Relaxed crystal structures

Ni5Ga6 (P4/mmm), relaxed in r2SCAN:
{"group": "P4/mmm", "cell": {"a": 4.042, "c": 8.552}, "sites": [["Ni", "2g", 0, 0, 0.3257], ["Ni", "1a", 0, 0, 0], ["Ga", "2e", 0, 0.5, 0.5], ["Ni", "2h", 0.5, 0.5, 0.3373], ["Ga", "4i", 0, 0.5, 0.1576]]}

Zr2CuGa8 (P4/mmm), relaxed in r2SCAN:
{"group": "P4/mmm", "cell": {"a": 4.059, "c": 11.222}, "sites": [["Zr", "2g", 0, 0, 0.3205], ["Cu", "1a", 0, 0, 0], ["Ga", "2e", 0, 0.5, 0.5], ["Ga", "2h", 0.5, 0.5, 0.3064], ["Ga", "4i", 0, 0.5, 0.1259]]}

Hf2NiGa8 (P4/mmm), relaxed in r2SCAN:
{"group": "P4/mmm", "cell": {"a": 4.116, "c": 10.519}, "sites": [["Hf", "2g", 0, 0, 0.3139], ["Ni", "1a", 0, 0, 0], ["Ga", "2e", 0, 0.5, 0.5], ["Ga", "2h", 0.5, 0.5, 0.3063], ["Ga", "4i", 0, 0.5, 0.1233]]}

Hf2CoGa8 (P4/mmm), relaxed in r2SCAN:
{"group": "P4/mmm", "cell": {"a": 4.086, "c": 10.582}, "sites": [["Hf", "2g", 0, 0, 0.3105], ["Co", "1a", 0, 0, 0], ["Ga", "2e", 0, 0.5, 0.5], ["Ga", "2h", 0.5, 0.5, 0.3072], ["Ga", "4i", 0, 0.5, 0.1212]]}

Ti2CoGa8 (P4/mmm), relaxed in r2SCAN:
{"group": "P4/mmm", "cell": {"a": 4.001, "c": 10.364}, "sites": [["Ti", "2g", 0, 0, 0.3145], ["Co", "1a", 0, 0, 0], ["Ga", "2e", 0, 0.5, 0.5], ["Ga", "2h", 0.5, 0.5, 0.3094], ["Ga", "4i", 0, 0.5, 0.1259]]}

CoNi4Ga6 (P4/mmm), relaxed in r2SCAN:
{"group": "P4/mmm", "cell": {"a": 4.016, "c": 8.633}, "sites": [["Ni", "2g", 0, 0, 0.3201], ["Co", "1a", 0, 0, 0], ["Ga", "2e", 0, 0.5, 0.5], ["Ni", "2h", 0.5, 0.5, 0.337], ["Ga", "4i", 0, 0.5, 0.1553]]}

Co2Ni3Ga6 (P4/mmm), relaxed in r2SCAN:
{"group": "P4/mmm", "cell": {"a": 3.989, "c": 8.757}, "sites": [["Ni", "2g", 0, 0, 0.3237], ["Ni", "1a", 0, 0, 0], ["Ga", "2e", 0, 0.5, 0.5], ["Co", "2h", 0.5, 0.5, 0.3362], ["Ga", "4i", 0, 0.5, 0.1568]]}

Ti2FeGa8 (P4/mmm), relaxed in r2SCAN:
{"group": "P4/mmm", "cell": {"a": 3.988, "c": 10.559}, "sites": [["Ti", "2g", 0, 0, 0.3177], ["Fe", "1a", 0, 0, 0], ["Ga", "2e", 0, 0.5, 0.5], ["Ga", "2h", 0.5, 0.5, 0.3109], ["Ga", "4i", 0, 0.5, 0.1282]]}
